Relaxed structures: amorphous Mg65Si35 oxide

A learned potential made each cell by melting and quenching, and set its density. DFT then relaxed only the atoms.

A cell of the glass (Mg22O46Si12), relaxed in r2SCAN:
80
Lattice="9.8644 0 0 0 9.8644 0 0 0 9.8644" pbc="T T T"
Si 1.471 4.766 0.186
O 7.178 2.511 0.283
O 0.932 3.247 0.406
O 3.126 4.926 0.403
Mg 7.228 6.415 0.414
Mg 9.068 8.676 0.407
O 9.251 0.803 0.52
Mg 8.726 3.753 0.456
Mg 2.722 8.992 0.833
O 0.944 8.15 1.267
O 0.727 5.596 1.376
Mg 6.322 9.307 1.35
Mg 2.494 2.297 1.482
O 7.591 4.853 1.614
O 7.646 7.905 1.665
Mg 6.136 2.472 1.999
O 4.433 9.068 2.114
O 4.305 1.864 2.187
Mg 3.763 5.304 2.288
Si 1.13 6.922 2.292
O 2.203 0.492 2.537
O 6.748 0.829 2.673
O 5.478 6.071 2.71
O 2.67 6.831 2.845
Si 3.816 0.519 2.942
O 2.642 3.877 2.878
Si 6.803 5.141 3.018
O 6.206 3.714 3.521
Mg 8.236 7.775 3.541
Mg 4.93 7.744 3.574
O 0.279 6.981 3.676
Mg 0.714 0.609 3.831
O 8.81 9.747 3.924
Si 7.253 0.327 4.114
O 7.753 5.881 4.073
Si 2.324 3.61 4.428
O 6.464 8.777 4.425
O 3.959 0.356 4.541
O 1.324 2.351 4.537
Mg 2.289 6.868 4.909
Mg 9.491 5.47 4.998
O 1.669 4.925 5.225
O 7.069 1.451 5.293
Mg 5.691 2.989 5.273
O 4.158 7.301 5.303
O 3.624 3.251 5.396
O 0.795 0.362 5.909
Mg 2.672 1.31 5.875
O 8.906 3.799 6.093
Mg 5.015 9.041 6.089
Mg 8.877 1.808 6.186
O 1.231 7.588 6.396
Mg 5.192 6.135 6.483
O 8.353 6.189 6.644
O 6.32 4.377 6.703
O 8.652 8.741 6.656
Si 0.409 8.936 6.798
Mg 2.344 4.234 7.135
Si 7.932 4.647 7.057
O 6.224 7.681 7.151
O 3.944 0.483 7.262
Si 7.804 7.572 7.427
O 2.152 2.301 7.668
O 3.721 5.565 7.673
O 8.719 1.663 8.107
Mg 1.661 7.256 8.314
Si 3.491 1.559 8.404
O 0.789 9.111 8.38
O 1.21 5.317 8.57
O 7.978 4.518 8.66
O 4.553 2.671 8.801
Mg 6.076 3.787 8.86
O 8.306 7.387 8.939
Mg 0.768 1.291 8.959
Si 3.987 5.983 9.216
Si 7.935 1.191 9.469
O 3.288 7.421 9.487
O 6.913 9.838 9.458
O 5.51 5.667 9.593
O 2.718 0.926 9.735

A cell of the glass (Mg22O46Si12), relaxed in r2SCAN:
80
Lattice="9.8644 0 0 0 9.8644 0 0 0 9.8644" pbc="T T T"
Mg 2.116 7.869 0.195
Mg 7.861 4.22 0.253
O 6.184 9.492 0.429
O 0.981 6.123 0.526
O 9.847 3.703 0.801
Mg 9.724 1.758 1.101
Mg 4.475 4.835 1.166
Mg 9.079 7.566 1.159
O 4.326 6.856 1.346
O 1.833 1.604 1.383
O 2.577 4.233 1.417
Si 1.007 4.779 1.499
O 7.818 1.345 1.572
O 8.272 5.803 1.573
O 6.293 4.271 1.667
O 0.909 8.484 1.772
Si 6.893 9.845 1.83
O 7.793 8.605 2.323
Si 7.37 5.034 2.683
O 5.9 0.556 2.994
Si 2.081 1.483 2.957
Si 4.096 6.853 2.978
O 0.835 4.829 3.122
Si 1.521 8.464 3.243
O 2.535 7.197 3.348
O 2.569 9.794 3.347
Mg 7.006 2.138 3.395
O 8.046 3.74 3.426
O 3.255 2.371 3.644
O 4.286 5.331 3.554
O 0.644 1.729 3.727
Mg 2.655 4.318 3.682
O 5.02 7.884 3.768
O 6.885 6.007 3.855
Mg 7.026 7.906 3.932
Mg 4.441 9.669 4.044
Mg 9.741 3.556 4.241
O 0.525 8.602 4.491
Mg 5.533 5.576 5.257
Mg 0.449 0.565 5.41
O 7.112 1.841 5.408
O 7.069 8.981 5.486
Mg 3.687 2.234 5.588
O 2.199 3.945 5.656
O 4.791 0.608 5.781
Si 6.421 0.494 6.047
O 9.636 2.99 6.185
Mg 0.693 7.751 6.301
O 6.958 4.942 6.438
O 2.643 8.583 6.377
O 1.981 1.516 6.495
O 4.227 6.309 6.53
Si 1.313 3.005 6.686
O 8.88 6.825 6.748
O 4.675 3.366 6.798
Mg 7.696 3.162 6.852
O 9.694 9.488 7.016
Si 3.242 7.368 7.234
Mg 3.272 4.761 7.319
Mg 7.868 8.499 7.376
Si 7.734 5.913 7.465
O 6.767 0.321 7.612
O 1.9 6.432 7.6
Mg 3.096 0.187 7.763
O 1.634 3.639 8.157
O 6.777 6.962 8.276
Si 4.98 2.972 8.361
O 8.55 4.861 8.424
Mg 0.569 5.333 8.604
O 3.785 8.005 8.649
Si 0.056 9.69 8.643
O 6.591 2.868 8.705
O 4.021 1.704 8.763
O 1.618 9.515 9.001
O 9.278 1.243 9.115
O 4.265 4.217 9.165
Mg 7.235 1.053 9.301
O 9.01 8.49 9.259
Mg 5.498 7.788 9.582
Mg 2.618 2.779 9.82

A cell of the glass (Mg22O46Si12), relaxed in r2SCAN:
80
Lattice="9.8644 0 0 0 9.8644 0 0 0 9.8644" pbc="T T T"
O 2.797 8.853 0.037
O 0.611 5.58 0.196
Si 0.945 4.026 0.508
O 0.636 0.625 0.552
Si 2.307 0.408 0.654
Mg 6.39 6.082 0.716
O 6.878 3.888 0.879
O 7.829 0.292 1.049
Mg 3.386 7.203 1.027
O 5.353 1.116 1.067
O 9.586 8.141 1.24
O 2.386 3.826 1.261
O 9.502 3.524 1.451
Si 9.328 9.68 1.503
Mg 3.817 2.394 1.575
Si 6.428 0.275 1.908
Si 8.061 4.245 1.943
O 8.099 5.882 2.006
Mg 0.226 6.475 2.099
O 5.918 8.582 2.08
O 2.634 0.815 2.197
O 4.863 6.283 2.399
O 2.141 6.692 2.412
Mg 3.18 5.012 2.812
O 9.5 0.363 3.012
Mg 1.023 1.737 3.229
Si 5.281 7.589 3.282
O 6.574 0.923 3.387
O 4.234 3.168 3.352
O 7.7 3.906 3.506
O 1.197 3.559 3.814
Mg 6.121 2.847 3.857
O 3.968 8.335 3.925
O 9.853 6.051 4.14
Mg 3.877 0.382 4.205
Mg 7.825 5.964 4.316
Mg 2.185 7.38 4.282
O 6.345 7.34 4.452
Mg 8.139 0.506 4.58
O 2.214 1.203 4.799
Si 0.892 4.841 4.771
O 2.456 5.403 4.843
Mg 2.925 3.212 4.857
O 1.023 8.745 5.384
O 9.632 1.362 5.606
O 6.591 2.481 5.749
Si 1.141 0.475 5.798
O 4.899 0.472 5.936
O 0.359 4.28 6.198
O 7.729 9.27 6.162
O 8.036 6.336 6.33
Mg 5.684 8.471 6.335
O 3.905 2.852 6.401
Mg 8.563 2.958 6.448
Si 5.255 1.961 6.55
Mg 9.362 7.828 6.506
O 5.687 5.659 7.322
O 3.934 7.586 7.272
O 1.612 0.47 7.363
Si 7.312 5.666 7.619
O 7.797 4.137 7.806
Mg 1.135 5.169 7.848
O 0.815 7.06 7.752
Mg 2.207 8.405 7.819
Si 7.753 9.761 7.759
O 8.179 1.493 8.048
O 3.132 5.033 8.038
Si 4.306 6.172 8.042
O 5.39 2.097 8.195
Mg 3.173 3.043 8.249
O 6.276 9.311 8.239
O 9.051 9.003 8.338
Mg 0.247 1.288 8.549
O 1.008 3.233 8.915
Mg 7.021 2.858 9.042
O 7.597 6.463 9.005
Mg 4.866 0.443 9.138
Mg 9.398 7.255 9.304
O 3.101 1.509 9.608
O 4.654 6.457 9.614

A cell of the glass (Mg22O46Si12), relaxed in r2SCAN:
80
Lattice="9.8644 0 0 0 9.8644 0 0 0 9.8644" pbc="T T T"
O 7.882 5.977 0.1
Mg 0.242 2.765 0.265
Si 4.634 5.112 0.257
O 5.077 6.723 0.347
Mg 2.252 9.01 0.319
Si 2.67 1.695 0.636
O 1.199 7.33 0.807
O 3.145 5.07 0.884
O 1.258 0.87 1.02
O 8.399 1.739 1.045
O 5.748 4.216 1.015
Mg 6.632 2.574 1.513
O 0.535 3.935 1.843
O 5.957 0.759 1.9
O 3.252 2.338 2.009
Mg 6.981 5.568 1.962
O 6.876 7.973 1.953
Mg 4.693 7.407 2.344
O 2.95 8.458 2.275
Mg 9.64 0.562 2.41
Si 1.567 7.532 2.375
Mg 2.547 4.273 2.618
Si 6.546 9.378 2.732
O 7.814 3.659 2.847
Si 9.299 4.425 2.914
O 8.789 5.945 2.893
Mg 4.299 1 3.028
O 0.488 8.544 3.143
O 5.443 5.814 3.347
O 1.859 6.225 3.262
Mg 8.524 7.69 3.632
O 7.927 9.746 3.551
O 5.291 8.928 3.679
O 0.61 1.28 4.128
O 5.573 2.02 4.377
O 0.125 3.993 4.359
O 3.411 4.512 4.535
Mg 1.786 9.549 4.515
Mg 7.044 3.286 4.606
Si 4.862 5.247 4.771
O 3.437 0.705 4.881
Si 0.212 2.519 5.061
Mg 2.416 6.219 5.136
O 7.344 7.431 5.256
Mg 7.726 0.405 5.499
Si 4.752 1.327 5.594
O 8.499 2.275 5.609
Mg 5.373 8.261 5.591
O 5.919 4.405 5.677
O 4.392 6.551 5.692
O 1.904 8.055 5.797
O 5.851 0.263 6.232
O 1.047 2.751 6.432
O 8.62 9.03 6.709
Si 7.825 7.594 6.792
O 4.371 2.159 6.98
Si 2.432 8.09 7.345
Mg 9.198 3.088 7.433
Mg 2.659 2.952 7.517
O 8.857 6.532 7.514
O 3.986 8.62 7.458
Mg 5.854 3.557 7.61
O 6.481 7.567 7.732
Mg 4.637 6.645 7.806
O 7.662 4.183 7.911
O 2.496 6.543 7.904
Mg 4.906 0.461 8.262
O 1.548 9.015 8.324
Mg 9.605 9.47 8.273
O 4.603 4.746 8.511
O 9.173 1.544 8.555
Si 8.522 5.35 8.643
O 0.081 4.539 8.889
O 6.46 1.633 8.97
O 2.155 2.75 9.366
Si 7.886 1.068 9.491
O 8.044 9.32 9.529
Mg 1.638 5.723 9.586
O 3.64 0.569 9.828
Mg 6.924 7.681 9.785

A cell of the glass (Mg23O47Si12), relaxed in r2SCAN:
82
Lattice="9.9354 0 0 0 9.9354 0 0 0 9.9354" pbc="T T T"
O 3.772 2.776 0.231
O 2.353 0.141 0.329
Mg 7.935 4.115 0.342
O 7.327 7.782 0.272
O 9.566 0.527 0.62
Mg 9.216 7.074 0.631
O 5.525 9.781 0.554
Mg 5.659 1.807 0.74
Mg 3.67 8.776 1.098
O 7.557 2.174 1.157
O 2.503 7.141 1.289
Si 6.545 8.706 1.317
Mg 5.407 5.707 1.573
O 8.833 5.342 1.671
Si 8.526 1.017 1.776
Si 3.442 2.94 1.875
O 5.525 7.788 2.236
O 7.574 9.644 2.177
O 0.097 7.917 2.31
O 3.929 4.464 2.371
O 4.693 2.034 2.467
O 2.009 2.547 2.527
Si 1.678 7.687 2.556
O 6.618 4.64 2.775
O 2.48 9.069 3
O 9.327 1.425 3.138
Si 8.076 5.301 3.092
Mg 0.389 3.241 3.609
Mg 5.542 3.324 3.606
Mg 1.532 0.737 3.663
O 7.77 6.718 3.835
Mg 3.217 5.39 3.929
O 1.888 6.736 3.874
Mg 9.102 8.149 4.099
O 8.947 4.466 4.177
Mg 6.017 7.759 4.247
O 4.93 6.074 4.867
O 7.447 9.065 5.002
O 0.563 9.315 5.037
O 2.528 4.067 5.107
Mg 2.291 8.262 5.067
Mg 9.029 0.906 5.241
O 0.807 2.13 5.225
O 3.164 1.318 5.275
O 4.245 8.804 5.491
O 5.657 3.58 5.589
O 5.737 1.094 5.84
Si 2.244 2.629 5.819
Mg 8.66 5.512 5.895
Si 4.289 0.398 6.068
Si 5.457 5.158 6.113
O 7.987 2.327 6.355
O 8.869 7.443 6.409
Si 6.406 2.387 6.598
Si 7.749 8.635 6.557
O 6.865 5.517 6.767
O 0.171 4.737 6.886
Mg 2.134 5.148 6.945
O 2.134 7.331 6.872
Mg 4.075 7.438 7.14
Mg 0.449 8.583 7.158
O 8.59 9.853 7.228
O 4.29 5.313 7.259
O 2.547 2.917 7.368
O 6.424 8.173 7.415
O 4.015 0.354 7.659
Mg 9.181 1.767 7.95
O 5.917 2.588 8.116
O 0.916 0.691 8.266
Si 0.033 4.775 8.504
Mg 6.967 6.429 8.633
Mg 2.749 1.515 8.74
Mg 5.306 9.2 8.657
Mg 4.707 4.024 8.799
O 1.535 5.259 8.945
O 8.817 5.821 9.016
O 9.388 3.351 9.074
O 4.091 7.76 9.093
Mg 2.226 7.055 9.259
O 0.559 8.255 9.311
Si 0.864 9.819 9.692
O 6.087 4.99 9.829

A cell of the glass (Mg22O46Si12), relaxed in r2SCAN:
80
Lattice="9.8644 0 0 0 9.8644 0 0 0 9.8644" pbc="T T T"
O 9.169 3.368 0.021
Mg 8.744 0.349 0.051
O 0.434 8.845 0.135
O 4.819 2.509 0.253
Mg 4.434 8.546 0.346
O 2.746 7.51 0.354
Si 9.252 4.919 0.575
O 1.045 5.098 0.591
Mg 1.488 3.116 0.726
Si 4.412 4.111 0.746
O 5.68 5.071 1.101
Si 1.562 8.277 1.167
Mg 6.095 1.224 1.635
O 8.014 1.044 1.688
O 5.553 9.179 1.791
O 2.291 9.61 1.811
O 3.23 3.896 1.88
Mg 8.811 2.764 2.009
O 8.681 4.823 2.082
O 0.814 1.977 2.179
O 0.989 7.267 2.281
Mg 1.881 5.518 2.409
Mg 6.96 5.738 2.531
O 5.78 2.802 2.786
Si 1.577 0.746 2.92
O 7.641 7.657 2.858
Si 6.287 8.575 3.123
Mg 3.919 2.736 3.516
Mg 9.489 7.699 3.558
O 5.287 7.387 3.692
O 0.49 9.633 3.688
Mg 8.504 0.618 3.771
O 8.205 2.613 3.945
O 2.706 1.243 3.965
O 1.061 4.509 4.003
O 3.117 5.958 4.044
Si 6.673 3.226 4.1
O 6.642 9.824 4.068
O 6.911 4.821 4.294
Si 4.251 6.897 4.862
Si 2.325 4.811 4.954
Mg 9.447 3.68 5.108
O 3.322 3.584 5.199
O 5.823 2.576 5.296
O 0.366 7.304 5.321
Mg 1.574 8.892 5.398
O 3.449 8.122 5.507
O 8.744 0.328 5.764
Mg 6.788 0.955 5.947
O 4.947 5.924 5.916
Mg 2.526 1.888 6.075
O 0.627 2.352 6.118
Mg 6.968 5.786 6.164
O 9.068 5.141 6.446
O 1.852 5.356 6.403
Si 0.429 6.224 6.522
Mg 4.939 3.843 6.598
Si 9.306 1.439 6.805
O 2.207 0.098 6.868
O 8.032 2.436 6.945
O 5.886 9.521 7.016
Mg 3.987 9.176 7.132
O 7.528 7.364 7.195
O 4.074 2.279 7.445
O 6.406 4.597 7.666
O 0.719 6.885 7.966
Si 6.57 8.413 7.965
Mg 8.17 3.984 8.088
O 9.652 0.865 8.271
Mg 1.549 0.261 8.682
O 5.293 7.619 8.682
Mg 8.945 7.591 8.765
Si 3.829 1.779 8.944
Mg 5.748 5.745 9.018
Mg 2.21 6.003 9.025
O 3.956 0.161 9.056
O 7.522 8.961 9.155
O 2.279 2.017 9.327
O 3.798 4.847 9.286
O 8.384 5.845 9.476
